Relaxed point defects in LiAu2Cd (I-4m2)

Each is one defect in a periodic cell, named by the atoms that it adds and removes. Nearby atoms may have rearranged, and its site needn't be the most stable one. Unless it was free, the lattice is the bulk crystal's, which may come from another functional.

One Cd vacancy (Au24Cd11Li12), relaxed in r2SCAN:
47
Lattice="-6.1044 -6.1044 -4.1344 6.1044 -6.1044 -4.1344 4.0696 -4.0696 8.2688" pbc="T T T"
Au -0.009 -10.155 -6.126
Au -4.062 -8.106 -4.146
Au -0.009 -8.087 -4.082
Au 4.076 -8.135 -4.133
Li 2.037 -6.098 -4.099
Li -1.802 -10.168 -3.924
Li 1.776 -10.173 -3.897
Au 2.038 -12.215 -2.064
Cd 4.068 -10.174 -2.097
Au 6.114 -8.156 -2.095
Au -2.038 -8.141 -2.056
Au 2.037 -8.148 -2.056
Au -2.032 -4.063 -2.053
Au 2.037 -4.066 -2.063
Cd -4.09 -6.067 -2.039
Cd 0.002 -6.11 -2.039
Cd 4.09 -6.08 -2.036
Li 0.004 -11.961 -0.214
Li 0.003 -8.411 -0.24
Au 2.06 -14.237 0.011
Li 4.09 -12.223 -0.012
Au 2.098 -10.192 -0.04
Au 6.111 -10.174 0
Li 4.083 -8.153 -0.006
Li 8.123 -8.153 -0.004
Au 6.102 -6.159 0.042
Au -2.04 -6.099 -0.003
Au 2.042 -6.108 -0.001
Li 0.008 -4.053 -0.018
Au 0.002 -10.19 1.996
Cd -2.006 -8.163 2.023
Cd 2.002 -8.156 2.028
Cd 2.043 -4.068 2.033
Cd 2.032 -12.208 2.064
Cd 6.094 -12.232 2.095
Au 4.093 -10.158 2.078
Au 8.107 -10.178 2.105
Cd 6.11 -8.122 2.102
Au -0.002 -6.106 2.057
Au 4.071 -6.103 2.069
Li -2.032 -10.169 4.131
Li 2.027 -10.151 4.146
Au -0.014 -8.153 4.131
Au 4.065 -8.135 4.134
Li 2.006 -6.119 4.12
Au 4.002 -4.076 4.091
Cd 4.083 -6.092 6.155
